Relaxed crystal structures

Dy2FeN3 (Immm), relaxed in r2SCAN:
{"group": "Immm", "cell": {"a": 3.376, "b": 3.651, "c": 12.217}, "sites": [["Dy", "4i", 0, 0, 0.3507], ["Fe", "2a", 0, 0, 0], ["N", "2d", 0.5, 0, 0.5], ["N", "4i", 0, 0, 0.161]]}

Dy4Fe2N7 (C2/m), relaxed in r2SCAN:
{"group": "C2/m", "cell": {"a": 12.826, "b": 3.59, "c": 7.108, "beta": 106.41}, "sites": [["Dy", "4i", 0.6424, 0, 0.064], ["Dy", "4i", 0.6548, 0, 0.5795], ["Fe", "4i", 0.0017, 0, 0.2551], ["N", "2a", 0, 0, 0], ["N", "4i", 0.4974, 0, 0.2939], ["N", "4i", 0.1589, 0, 0.3443], ["N", "4i", 0.1684, 0, 0.8248]]}

Dy2FeN3 (Immm), relaxed in r2SCAN+U:
{"group": "Immm", "cell": {"a": 3.366, "b": 3.691, "c": 12.251}, "sites": [["Dy", "4i", 0, 0, 0.3499], ["Fe", "2a", 0, 0, 0], ["N", "2d", 0.5, 0, 0.5], ["N", "4i", 0, 0, 0.1614]]}

Dy2FeN3 (Immm), relaxed in PBEsol:
{"group": "Immm", "cell": {"a": 3.354, "b": 3.597, "c": 12.128}, "sites": [["Dy", "4i", 0, 0, 0.3511], ["Fe", "2a", 0, 0, 0], ["N", "2d", 0.5, 0, 0.5], ["N", "4i", 0, 0, 0.1612]]}
